Relaxed surfaces of NTi2Au2 (P-3m1)

Miller indices refer to the conventional cell with roughly a = 3.0 Å, c = 9.0 Å. A slab's termination, or an adsorbate's site, needn't be the most stable one. Unless it was free, the lattice is the bulk crystal's, which may come from another functional.

A (0001) slab (2 Au, 1 N and 2 Ti atoms), relaxed in r2SCAN:
5
Lattice="3.0331 0 0 -1.5166 2.6268 0 0 0 21.2644" pbc="T T F"
Au 0 1.751 7.374
Ti 1.517 0.876 9.505
N 0 0 10.632
Ti 0 1.751 11.759
Au 1.517 0.876 13.89

A (0001) slab with F added as an adsorbate (8 Au, 1 F, 4 N and 8 Ti atoms), relaxed in r2SCAN with the first 12 atoms held:
21
Lattice="6.0663 0 0 -3.0331 5.2535 0 0 0 21.2644" pbc="T T F"
Au 0 1.751 6.124
Au 3.033 1.751 6.124
Au -1.517 4.378 6.124
Au 1.517 4.378 6.124
Ti 1.517 0.876 8.255
Ti 4.55 0.876 8.255
Ti 0 3.502 8.255
Ti 3.033 3.502 8.255
N 0 0 9.382
N 3.033 0 9.382
N -1.517 2.627 9.382
N 1.517 2.627 9.382
Ti 3.033 1.749 10.485
Ti 0 1.751 10.547
Ti -1.514 4.379 10.485
Ti 1.514 4.379 10.485
Au 1.523 0.872 12.595
Au 4.544 0.872 12.595
Au 0 3.509 12.595
Au 3.033 3.502 12.583
F 3.033 0 14.261

A (0001) slab with F added as an adsorbate (8 Au, 1 F, 4 N and 8 Ti atoms), relaxed in r2SCAN with the first 12 atoms held:
21
Lattice="6.0663 0 0 -3.0331 5.2535 0 0 0 21.2644" pbc="T T F"
Au 0 1.751 6.124
Au 3.033 1.751 6.124
Au -1.517 4.378 6.124
Au 1.517 4.378 6.124
Ti 1.517 0.876 8.255
Ti 4.55 0.876 8.255
Ti 0 3.502 8.255
Ti 3.033 3.502 8.255
N 0 0 9.382
N 3.033 0 9.382
N -1.517 2.627 9.382
N 1.517 2.627 9.382
Ti 3.033 1.733 10.51
Ti 0 1.751 10.471
Ti -1.501 4.387 10.51
Ti 1.501 4.387 10.51
Au 1.488 0.892 12.606
Au 4.579 0.892 12.606
Au 0 3.469 12.606
Au 3.033 3.502 12.573
F 0 1.751 14.325

A (0001) slab with F added as an adsorbate (8 Au, 1 F, 4 N and 8 Ti atoms), relaxed in r2SCAN with the first 12 atoms held:
21
Lattice="6.0663 0 0 -3.0331 5.2535 0 0 0 21.2644" pbc="T T F"
Au 0 1.751 6.124
Au 3.033 1.751 6.124
Au -1.517 4.378 6.124
Au 1.517 4.378 6.124
Ti 1.517 0.876 8.255
Ti 4.55 0.876 8.255
Ti 0 3.502 8.255
Ti 3.033 3.502 8.255
N 0 0 9.382
N 3.033 0 9.382
N -1.517 2.627 9.382
N 1.517 2.627 9.382
Ti 0.021 1.739 10.505
Ti 3.012 1.739 10.505
Ti -1.517 4.402 10.505
Ti 1.517 4.378 10.482
Au 1.517 0.876 12.62
Au 4.55 0.885 12.593
Au -0.008 3.498 12.593
Au 3.041 3.498 12.593
F 1.517 0.876 14.665
